Relaxed surfaces of V7Mg3Si5O20 (C2/m)

Miller indices refer to the conventional cell with roughly a = 19.3 Å, b = 5.7 Å, c = 14.3 Å, beta = 119.8°. A slab's termination, or an adsorbate's site, needn't be the most stable one. Unless it was free, the lattice is the bulk crystal's, which may come from another functional.

A (201) slab (12 Mg, 80 O, 20 Si and 28 V atoms, net moment 0.1 μB), relaxed in r2SCAN+U with the first 53 atoms held:
140
Lattice="5.7599 0 0 -2.8447 20.7346 0 0 0 25.952" pbc="T T F"
Mg 0.055 11.666 10.86
Si 2.943 16.143 10.966
O 2.916 20.703 11.053
O 2.915 -0.002 11.186
O 1.565 10.227 11.205
O 4.303 10.226 11.203
Mg 0.05 8.784 11.401
V 1.48 19.137 11.397
V -1.401 19.214 11.431
O 1.569 7.382 11.687
O 4.287 7.375 11.686
O 2.941 17.636 11.677
O 0.032 17.651 11.834
Si 2.948 1.499 11.859
V 0.039 5.917 12.016
Si 2.935 10.378 12.131
O 2.93 15.011 12.172
O 0.057 15.019 12.348
O 1.634 4.582 12.405
O 4.266 4.559 12.428
V 0.107 3.138 12.607
V 1.504 13.447 12.6
V -1.401 13.491 12.593
O 1.616 1.678 12.799
O 4.28 1.698 12.796
O 2.939 11.887 12.804
O 0.052 11.923 12.915
Si 0.056 16.522 13.037
V 0.048 0.285 13.16
Si 2.945 4.792 13.381
O 0.05 9.238 13.443
O 2.934 9.248 13.35
O -1.271 19.565 13.524
O 1.436 19.575 13.495
Mg 1.495 7.778 13.738
Mg 4.375 7.778 13.738
Mg 2.953 18.146 13.738
O 2.941 6.319 14.033
O -1.29 16.717 13.981
O 1.417 16.726 13.952
O 0.056 6.309 14.126
Si 0.046 10.765 14.095
V 2.942 15.271 14.316
Si 0.09 19.769 14.44
O 2.939 3.634 14.561
O 0.052 3.669 14.672
O -1.289 13.859 14.68
O 1.374 13.879 14.677
V 1.486 2.11 14.876
V 4.392 2.066 14.883
V 2.883 12.419 14.869
O -1.275 10.998 15.048
O 1.356 10.975 15.071
Si 0.003 3.575 7.275
V 2.866 8.02 7.509
Si 0.063 12.503 7.583
O 1.387 6.626 7.73
O 4.409 6.666 7.786
O 2.941 16.894 7.766
O 0.064 16.7 7.976
Mg 2.914 5.314 8.074
Mg -1.439 15.475 8.074
Mg 1.56 15.484 8.079
O 1.399 3.798 8.183
O 4.385 3.801 8.214
O 0.055 14.019 8.264
Si 2.928 18.406 8.339
O 2.934 14.092 8.436
V 2.87 2.254 8.604
Si 0.035 6.857 8.646
O 0.098 11.359 8.819
O 1.34 0.912 8.922
O 4.415 0.923 8.926
O 2.932 11.471 8.963
V 1.605 9.942 9.111
V 4.28 9.903 9.066
V 0.027 20.275 9.11
O 0.074 8.387 9.313
O -1.475 18.719 9.319
O 1.57 18.753 9.269
O 2.92 8.329 9.566
Si 2.937 12.957 9.609
V 0.03 17.381 9.667
Si 0 1.094 9.824
O 0.063 5.715 9.873
O 2.922 5.7 10.074
O -1.448 15.951 10.09
O 1.546 15.982 10.106
V 1.497 4.129 10.288
V 4.39 4.204 10.322
Mg 0.06 14.52 10.327
O 0.036 2.607 10.523
O -1.439 13.106 10.539
O 1.556 13.111 10.544
O 2.946 2.636 10.664
Si 2.924 7.195 10.771
O 2.93 0.533 15.116
O 0.055 0.52 15.317
Si 0.056 5.185 15.331
V 2.946 9.662 15.481
Si 0.038 14.006 15.621
O 0.123 18.587 15.603
O 1.427 8.178 15.785
O 4.461 8.181 15.781
O 2.942 18.58 15.786
Mg 2.939 6.82 16.049
V 1.516 17.039 16.081
V -1.332 17.11 16.094
O 1.425 5.336 16.251
O 4.45 5.342 16.254
O 0.073 15.529 16.285
O 2.932 15.618 16.393
Si 2.94 20.088 16.536
Mg 2.943 3.888 16.635
Si 0.065 8.367 16.727
O -0.014 12.855 16.743
O 1.463 2.456 16.994
O 4.408 2.463 16.988
O 2.97 12.938 16.977
V -1.286 11.312 17.099
Mg 2.925 0.877 17.155
V 1.442 11.481 17.157
O 0.051 9.881 17.351
O -1.403 20.217 17.381
O 1.542 20.236 17.379
O 3.001 10.308 17.454
V 0.009 18.721 17.649
Si 2.954 14.471 17.676
Si 0.055 2.773 17.857
O 0.06 7.18 17.886
O 1.345 17.396 17.91
O 2.936 6.987 18.046
O -1.136 17.38 18.1
V 1.521 5.763 18.239
V 4.351 5.782 18.24
V 0.067 15.764 18.325
O 0.058 4.333 18.423
O 2.94 4.547 18.525
O -1.462 14.677 18.526
O 1.603 14.66 18.52

A (201) slab (12 Mg, 80 O, 20 Si and 28 V atoms, net moment 4 μB), relaxed in r2SCAN+U with the first 53 atoms held:
140
Lattice="5.7599 0 0 -2.8447 20.7346 0 0 0 25.95" pbc="T T F"
Si 2.943 16.143 10.843
O 2.916 20.703 10.93
O 2.915 -0.002 11.063
O 1.565 10.227 11.081
O 4.303 10.226 11.08
Mg 0.05 8.784 11.278
V 1.48 19.137 11.274
V -1.401 19.214 11.308
O 1.569 7.382 11.564
O 4.287 7.375 11.563
O 2.941 17.636 11.554
Si 2.948 1.499 11.735
O 0.032 17.651 11.71
V 0.039 5.917 11.892
Si 2.935 10.378 12.008
O 2.93 15.011 12.048
O 0.057 15.019 12.225
O 1.634 4.582 12.282
O 4.266 4.559 12.305
V 0.107 3.138 12.484
V 1.504 13.447 12.477
V -1.401 13.491 12.47
O 1.616 1.678 12.676
O 4.28 1.698 12.673
O 2.939 11.887 12.681
O 0.052 11.923 12.792
Si 0.056 16.522 12.913
V 0.048 0.285 13.037
O 2.934 9.248 13.227
Si 2.945 4.792 13.258
O 0.05 9.238 13.32
O -1.271 19.565 13.401
O 1.436 19.575 13.372
Mg 1.495 7.778 13.615
Mg 4.375 7.778 13.615
Mg 2.953 18.146 13.615
O 1.417 16.726 13.829
O 2.941 6.319 13.91
O -1.29 16.717 13.858
O 0.056 6.309 14.003
Si 0.046 10.765 13.972
V 2.942 15.271 14.193
Si 0.09 19.769 14.316
O 2.939 3.634 14.437
O 0.052 3.669 14.549
O -1.289 13.859 14.557
O 1.374 13.879 14.554
V 2.883 12.419 14.746
V 1.486 2.11 14.753
V 4.392 2.066 14.76
O -1.275 10.998 14.925
O 1.356 10.975 14.948
O 2.933 0.538 15.004
V 2.85 7.981 7.402
Si 0.058 12.493 7.466
O 1.394 6.605 7.625
O 2.944 16.889 7.649
O 4.4 6.649 7.668
Mg 2.922 5.259 7.936
O 0.066 16.701 7.857
Mg -1.438 15.466 7.954
Mg 1.56 15.474 7.957
O 1.654 3.735 8.143
O 0.056 14.016 8.144
Si 2.928 18.402 8.216
O 2.933 14.085 8.318
O 4.171 3.776 8.425
V 2.803 2.41 8.542
Si 0.029 6.814 8.512
O 0.091 11.353 8.702
O 1.367 0.95 8.834
O 4.371 0.966 8.827
O 2.932 11.456 8.845
V 4.285 9.879 8.939
V 1.596 9.92 8.989
V 0.027 20.27 8.98
O 0.071 8.351 9.194
O -1.477 18.715 9.207
O 1.573 18.751 9.153
O 2.917 8.31 9.449
Si 2.932 12.943 9.486
V 0.033 17.377 9.543
Si -0.017 1.105 9.687
O 0.06 5.682 9.765
O 2.966 5.663 10.005
O -1.445 15.951 9.97
O 1.546 15.982 9.984
V 1.492 4.134 10.143
V 4.439 4.156 10.19
Mg 0.059 14.512 10.203
O 0.019 2.613 10.428
O -1.444 13.103 10.419
O 1.552 13.106 10.423
O 2.957 2.655 10.577
Si 2.928 7.18 10.651
Mg 0.036 11.659 10.745
O 0.058 0.52 15.196
Si 0.071 5.191 15.212
V 2.949 9.651 15.327
Si 0.042 14.009 15.499
O 0.122 18.587 15.479
O 1.427 8.173 15.638
O 4.448 8.183 15.623
O 2.94 18.581 15.661
Mg 2.937 6.79 15.916
V 1.516 17.037 15.958
V -1.336 17.111 15.971
O 1.423 5.361 16.145
O 4.464 5.359 16.138
O 0.071 15.538 16.16
O 2.922 15.619 16.274
Si 2.94 20.087 16.414
Mg 2.927 3.917 16.567
Si 0.053 8.395 16.56
O 0.036 12.88 16.632
O 1.478 2.454 16.866
O 4.401 2.454 16.866
O 2.929 12.942 16.886
Mg 2.93 0.878 17.033
V -1.329 11.408 17.016
V 1.416 11.451 17.024
O 0.052 9.873 17.224
O -1.405 20.22 17.259
O 1.542 20.234 17.257
O 2.916 9.923 17.45
V 0.003 18.727 17.525
Si 2.934 14.479 17.567
Si 0.056 2.717 17.734
O 0.01 7.265 17.755
O 1.343 17.402 17.776
O 2.988 7.267 17.924
O -1.141 17.385 17.977
V 4.508 5.718 18.137
V 1.439 5.82 18.201
V 0.053 15.768 18.203
O 0.059 4.259 18.327
O 3.027 4.68 18.422
O -1.471 14.673 18.404
O 1.598 14.692 18.428
Si 2.974 8.781 18.653

A (001) slab (6 Mg, 40 O, 10 Si and 14 V atoms), relaxed in r2SCAN+U with the first 26 atoms held:
70
Lattice="5.7599 0 0 -2.8791 9.6737 0 0 0 26.3872" pbc="T T F"
V 4.311 3.099 10.991
V -0.001 7.861 10.957
Si 2.853 6.144 11.385
O 2.859 4.512 11.644
O -1.531 9.234 11.565
O 1.511 9.229 11.56
O -0.014 4.474 11.755
Mg 2.867 0.857 12.17
O 2.857 6.983 12.818
O 1.352 2.133 12.87
O 4.373 2.134 12.868
O -0.019 6.92 12.886
Si -0.018 5.286 13.194
Mg 2.862 3.495 13.449
Mg -1.458 8.332 13.449
Mg 1.422 8.332 13.449
Si -0.018 1.704 13.705
O -0.017 0.07 14.012
O -1.388 4.857 14.028
O 1.351 4.856 14.03
O 2.867 0.007 14.081
Mg 2.857 6.133 14.729
O -0.022 2.516 15.144
O 2.865 2.479 15.255
O -1.384 7.43 15.333
O 1.334 7.435 15.338
Mg 5.736 0.031 7.593
O 1.499 1.201 7.939
O 4.233 1.21 7.942
O -0.022 6.322 7.941
O 2.853 5.99 7.984
Si 2.861 4.393 8.203
V 0.003 2.595 8.501
V -1.511 7.38 8.48
V 1.456 7.39 8.533
Si 2.867 0.848 8.766
O -0.027 8.867 9.039
O 1.487 3.977 9.056
O 4.233 3.959 9.054
O 2.866 8.777 9.336
V -0.045 5.315 9.762
O 2.868 1.654 10.236
O -0.025 1.579 10.383
O 1.543 6.55 10.471
O -1.602 6.576 10.475
Si 2.87 9.632 10.729
V 1.41 3.045 10.954
Si 2.892 0.847 15.508
V 1.396 3.898 15.938
V 4.328 3.938 15.944
V 2.852 8.797 15.939
Si -0.029 7.065 16.197
O 1.57 0.43 16.412
O 4.205 0.464 16.424
O -0.015 5.421 16.537
O 2.862 5.323 16.603
V 0.056 1.709 17.166
O -0.068 7.902 17.579
O 2.919 7.767 17.845
O 1.501 3.098 17.924
O 4.329 3.082 17.909
Si 2.867 6.114 18.082
V 1.4 9.15 18.315
V -1.329 9.314 18.317
V -0.027 4.745 18.461
Si 2.913 2.607 18.705
O 2.894 0.963 18.846
O 0.076 0.563 18.894
O -1.564 5.677 18.911
O 1.508 5.733 18.883

A (11-1) slab (12 Mg, 80 O, 20 Si and 28 V atoms), relaxed in r2SCAN+U with the first 53 atoms held:
140
Lattice="10.0931 0 0 -1.7401 12.8422 0 0 0 25.6181" pbc="T T F"
Si 0.034 0.639 10.808
O 1.659 4.843 10.885
O 6.638 4.844 10.939
O 5.903 11.188 10.876
O 0.886 11.3 11.004
V 6.771 0.274 11.21
O 0.799 1.966 11.43
O 5.182 8.429 11.529
O 5.816 2.152 11.591
O -0.03 8.335 11.596
Si 1.668 12.622 11.591
Mg 0.004 3.868 11.736
V 4.163 10.322 11.746
V -0.843 10.338 11.788
Si 6.745 8.02 11.881
O 8.363 12.266 11.929
O 4.269 5.742 11.951
O 9.282 5.772 12.033
O 3.219 12.222 11.95
V 3.326 7.607 12.264
O 7.489 9.361 12.501
O 8.414 2.981 12.613
O 3.509 3.076 12.584
Si -0.008 7.081 12.664
O 2.438 9.493 12.675
Mg 2.533 4.89 12.809
Mg 7.58 4.89 12.809
Mg 6.71 11.311 12.809
O 2.629 0.287 12.943
Si 5.075 2.7 12.954
O 1.558 6.704 13.034
O 6.746 6.8 13.005
O 7.671 0.42 13.117
V 1.741 2.174 13.354
O 5.878 4.009 13.585
Si 8.415 1.76 13.737
O 0.798 4.038 13.667
O 0.107 10.401 13.668
O 5.056 10.357 13.689
V 4.17 12.285 13.83
Mg 5.063 5.912 13.882
V -0.836 12.301 13.872
O 5.097 1.446 14.022
O -0.749 7.629 14.027
Si 1.659 10 14.027
O -0.115 1.351 14.089
O 4.268 7.815 14.188
V 8.389 9.506 14.408
O 2.441 11.323 14.614
O 3.408 4.938 14.734
O 8.522 4.936 14.679
O 7.516 11.435 14.742
Si 5.033 9.142 14.81
O -0.107 4.343 7.265
O 5.111 4.564 7.291
Si 6.656 4.19 7.62
Mg -0.795 6.08 7.562
O 9.369 1.797 7.837
O 3.877 2.098 7.826
Mg 8.242 12.832 7.803
O 8.464 7.848 7.902
V 3.486 4.049 8.055
O 7.464 5.474 8.268
Si -0.051 3.212 8.371
O 2.416 5.563 8.413
O 6.713 11.837 8.386
O 1.694 12.06 8.405
V 7.572 0.926 8.532
V 2.63 1.064 8.615
Mg 6.683 7.407 8.637
O 6.742 2.881 8.666
Si 3.244 11.559 8.68
O 1.559 2.823 8.753
O 0.678 9.34 8.937
O 5.937 9.282 8.927
V 0.018 11.096 9.124
O 5.812 0.042 9.267
O 0.087 6.457 9.38
O 0.906 0.154 9.494
O 5.11 6.519 9.518
V -0.849 8.344 9.485
Si 6.67 10.617 9.481
V 5.056 2.031 9.565
Si 1.653 6.058 9.74
V 4.225 8.365 9.68
O 9.294 3.731 9.807
O 8.282 10.246 9.832
O 3.285 10.305 9.772
O 4.278 3.98 9.939
Mg 8.401 5.632 10.147
O 2.414 7.408 10.343
O 8.583 1.025 10.396
O 3.38 1.012 10.504
O 7.573 7.517 10.539
Si 5.085 5.305 10.58
V 7.539 2.903 10.658
V 2.515 2.955 10.66
V 1.62 9.335 10.732
V 3.424 0.431 14.908
Si -0.002 4.54 15.009
V 2.544 6.854 14.953
V 7.652 6.89 14.976
O 7.563 2.253 15.095
O 1.667 8.781 15.123
O 6.597 8.745 15.22
O 2.627 2.365 15.283
Mg 6.717 4.185 15.615
O 0.792 5.838 15.637
O 5.889 6.029 15.775
O 0.007 12.275 15.842
O 5.109 12.413 15.766
V 5.726 1.463 15.933
Si 3.419 3.71 15.866
V 0.821 1.351 16.016
O 0.053 3.308 16.106
V 0.008 7.774 16.116
O 4.199 9.604 16.109
Si 6.709 11.999 16.109
O 4.98 3.239 16.152
O -0.872 9.719 16.435
V 3.38 11.399 16.498
O 4.498 0.46 16.719
O 9.108 0.526 16.684
Mg 8.538 2.414 16.84
O 3.568 6.985 16.868
O 8.408 6.885 16.987
V 2.489 8.806 17.008
Si 0.044 11.04 16.97
V 7.294 9.021 17.113
O 2.666 4.211 17.211
Si 5.178 6.615 17.182
O 1.611 10.601 17.203
O 6.721 10.796 17.197
O 7.796 4.175 17.339
V 1.754 6.115 17.474
O 5.916 7.939 17.76
Mg 1.009 3.506 17.921
O 1.111 7.929 17.882
Si 8.534 5.518 17.981
O 0.025 5.166 18.274

A (100) slab (12 Mg, 80 O, 20 Si and 28 V atoms, net moment 2 μB), relaxed in r2SCAN+U with the first 64 atoms held:
140
Lattice="5.7599 0 0 0.036 14.1811 0 0 0 31.3938" pbc="T T F"
O 2.94 12.913 11.648
V 4.322 4.694 12.332
O 1.381 8.202 12.26
O 4.434 8.205 12.291
O 1.529 1.147 12.388
O 4.267 1.146 12.386
V 1.468 4.657 12.356
O 0.077 10.638 13.028
Si 2.899 1.662 13.173
O 2.903 3.314 13.175
V 2.906 7.021 13.184
O 2.929 10.715 13.165
Si 2.927 12.368 13.208
Mg 0.05 14.09 13.153
O 0.016 3.392 13.263
V 1.511 9.373 14.031
V 4.39 9.457 14.03
O 1.569 12.924 13.984
O 4.287 12.918 13.985
O 1.338 5.895 14.079
O 4.434 5.877 14.089
O 2.898 1.124 14.746
O 0.014 1.152 14.835
Si 0.01 2.812 14.811
V 2.847 4.638 14.847
Si 5.766 6.44 14.865
O 0.04 8.084 14.871
V 0.039 11.718 14.878
O 2.954 8.166 14.98
O 1.32 3.4 15.618
O 4.449 3.412 15.587
Mg 1.495 14.119 15.697
Mg 4.375 14.119 15.697
O 4.266 10.645 15.807
O 1.634 10.657 15.776
O 5.76 5.891 16.413
V 2.915 2.339 16.515
O 2.915 5.973 16.523
Si 2.948 7.617 16.528
V 0.107 9.419 16.547
Si 2.945 11.245 16.583
O 0.056 12.933 16.648
O 2.941 12.905 16.559
O 1.616 8.162 17.315
O 4.28 8.18 17.304
O 1.385 1.133 17.41
O 4.428 1.139 17.408
V 4.325 4.601 17.363
V 1.444 4.684 17.363
O 2.939 10.665 18.131
Si 0.028 1.689 18.185
O 0.025 3.342 18.229
V 0.048 7.037 18.21
O 0.052 10.743 18.218
Si 0.056 12.395 18.221
Mg 2.941 14.148 18.241
O 2.877 3.419 18.366
V 1.486 9.401 19.038
O 1.425 12.91 19.006
O 4.447 12.911 19.007
O 1.574 5.855 19.134
O 4.28 5.852 19.103
V 4.392 9.363 19.062
O 0.015 1.144 19.746
O 4.539 1.127 7.323
O 1.49 1.172 7.34
Mg 1.82 4.288 7.776
O 0.211 3.338 7.934
V 3.013 0.292 7.978
Si 0.12 1.683 8.049
Si 0.049 12.458 8.074
O 2.881 10.462 8.185
O 5.766 10.845 8.202
V 0.127 7.161 8.388
O 3.25 3.469 8.552
O 1.691 5.998 8.703
O 1.464 13.03 8.795
O 4.384 13.021 8.819
O 4.257 6.117 8.894
V 1.373 9.522 8.9
V 4.372 9.532 8.923
Mg 4.941 4.336 9.212
O 0.05 1.225 9.666
Si 2.914 6.572 9.705
O 2.9 1.201 9.811
O 2.856 8.215 9.751
V 2.896 11.799 9.757
Si 2.908 2.842 9.999
O 5.764 8.265 10.012
O 1.543 3.413 10.649
V 1.504 14.095 10.627
V 4.402 14.143 10.623
O 1.387 10.6 10.69
O 4.44 10.6 10.713
O 4.277 3.357 10.774
O 2.879 5.94 11.22
Mg 0.068 2.309 11.495
O 0.017 5.997 11.495
Si 0.019 7.618 11.548
Mg 2.905 9.412 11.489
Si 0.041 11.164 11.473
O 0.051 12.808 11.477
Si 2.933 6.44 19.849
O 2.905 1.251 19.917
Si 2.911 2.894 19.92
Mg 0.037 4.645 19.902
O 2.92 8.061 19.9
Mg 2.971 11.746 19.9
O 0.027 8.109 20.167
O 1.416 10.701 20.628
O 1.564 3.463 20.699
O 4.27 3.454 20.684
O 4.448 10.652 20.738
V 1.508 14.134 20.766
V 4.363 14.103 20.77
O 2.96 5.8 21.39
Si 0.047 11.222 21.398
V 0.063 2.253 21.627
O 0.029 5.829 21.636
O 0.06 12.863 21.586
Si 5.747 7.472 21.679
O 2.939 12.832 21.729
Mg 2.052 9.726 22.193
V 1.564 4.533 22.485
V 4.33 4.508 22.484
O 1.294 7.985 22.549
O 1.511 1.029 22.599
O 4.353 1.027 22.578
O 4.486 7.996 22.624
O 0.357 10.588 22.848
V 2.818 6.876 23.036
O 2.937 3.203 23.192
O 0.058 3.592 23.213
Si 2.943 1.589 23.32
Si 2.995 12.367 23.348
V 0.119 13.763 23.427
O 3.108 10.712 23.453
Mg 4.687 9.692 23.551
O 1.647 12.908 24.069
O 4.355 12.905 24.06

A (001) slab (12 Mg, 80 O, 20 Si and 28 V atoms, net moment 2 μB), relaxed in r2SCAN+U:
140
Lattice="10.0931 0 0 3.286 11.0411 0 0 0 26.8986" pbc="T T F"
Mg 3.302 11.034 7.629
O 1.565 1.106 7.978
O 6.551 1.155 8.034
O 2.43 3.673 7.971
O 7.842 3.759 7.974
O 8.272 6.541 8.013
O 3.313 6.645 7.988
O 4.032 9.264 7.958
O 9.369 9.294 7.986
Si 5.011 1.623 8.184
Si 6.699 7.01 8.188
V 3.773 4.877 8.43
V 5.777 10.301 8.51
V 10.769 10.428 8.491
V 8.339 2.005 8.563
V 9.178 4.917 8.58
V 10.05 7.518 8.564
Si 1.638 2.518 8.796
Si 3.302 8.058 8.788
O 4.203 0.423 9.028
O 4.96 3.117 8.981
O 5.809 5.813 8.967
O 6.673 8.441 9.043
O 11.819 8.555 9.037
O 10.16 3.041 9.055
O 10.849 5.749 9.345
O 9.231 0.27 9.391
V 6.744 4.064 9.731
V 8.352 9.62 9.734
O 2.394 2.296 10.273
O 4.058 7.834 10.267
O 3.142 5.095 10.361
O 4.798 10.613 10.404
O 7.479 2.186 10.474
O 8.39 5.175 10.468
O 9.109 7.717 10.458
O 10.036 10.7 10.471
Si 11.661 5.545 10.729
Si 10.055 0.02 10.78
V 4.152 3.314 10.947
V 5.003 6.019 10.944
V 10.828 8.801 10.949
V 3.366 0.515 10.975
V 9.187 3.277 10.97
V 5.805 8.819 10.952
Si 6.715 1.033 11.377
Si 8.363 6.57 11.37
O 10.072 1.448 11.614
O 5.15 1.507 11.613
O 10.938 4.339 11.605
O 6.789 7.007 11.612
O 11.712 6.962 11.585
O 12.58 9.858 11.618
O 5.921 4.267 11.72
O 7.561 9.784 11.75
Mg 1.656 2.523 12.193
Mg 3.297 8.042 12.183
O 7.518 0.791 12.804
O 9.161 6.317 12.798
O 2.451 0.712 12.887
O 3.308 3.615 12.872
O 8.269 3.573 12.871
O 4.09 6.236 12.86
O 4.959 9.134 12.882
O 9.915 9.085 12.876
Si 6.697 4.04 13.166
Si 8.346 9.553 13.181
Mg 4.177 1.78 13.448
Mg 9.223 1.78 13.448
Mg 10.049 4.545 13.446
Mg 5.82 7.301 13.448
Mg 10.866 7.301 13.448
Mg 11.684 10.057 13.452
Si 3.293 5.05 13.715
Si 4.944 10.562 13.732
O 5.904 2.849 14.009
O 1.724 5.518 14.02
O 6.681 5.468 14.015
O 7.55 8.366 14.036
O 3.372 11.029 14.027
O 8.331 10.987 14.025
O 0.835 2.77 14.094
O 2.479 8.285 14.099
Mg 6.698 1.039 14.706
Mg 8.342 6.56 14.715
O 4.076 4.821 15.148
O 5.72 10.336 15.177
O 3.203 2.056 15.284
O 8.375 2.113 15.283
O 9.154 4.743 15.281
O 4.853 7.595 15.284
O 10.022 7.641 15.312
O 10.795 10.264 15.293
Si 1.639 2.528 15.522
Si 3.278 8.031 15.526
V 9.261 0.284 15.928
V 4.986 3.053 15.918
V 5.835 5.783 15.946
V 10.905 5.802 15.948
V 4.206 0.251 15.952
V 6.638 8.582 15.953
Si 8.391 3.54 16.117
Si 10.072 9.058 16.168
O 0.876 1.375 16.426
O 1.603 3.903 16.427
O 2.534 6.882 16.438
O 3.252 9.426 16.428
O 6.841 3.99 16.492
O 8.499 9.509 16.536
O 5.96 1.266 16.626
O 7.582 6.768 16.631
V 3.288 4.977 17.169
V 4.898 10.538 17.167
O 9.214 3.286 17.506
O 10.886 8.853 17.552
O 8.289 0.52 17.843
O 3.392 0.439 17.907
O 4.145 3.136 17.868
O 9.914 6.05 17.86
O 4.966 6.158 17.856
O 5.83 8.786 17.93
Si 6.717 1.043 18.102
Si 8.338 6.545 18.11
V 10.112 1.554 18.34
V 11.685 7.083 18.33
V 12.555 9.685 18.315
V 10.954 4.174 18.403
V 5.864 4.298 18.39
V 7.865 9.725 18.468
Si 3.339 1.934 18.712
Si 4.941 7.591 18.71
O 1.799 2.402 18.86
O 6.791 2.454 18.923
O 2.272 5.308 18.905
O 7.608 5.338 18.939
O 8.327 7.957 18.91
O 3.368 8.062 18.884
O 3.804 10.843 18.922
O 9.208 10.93 18.926
Mg 8.338 3.568 19.269
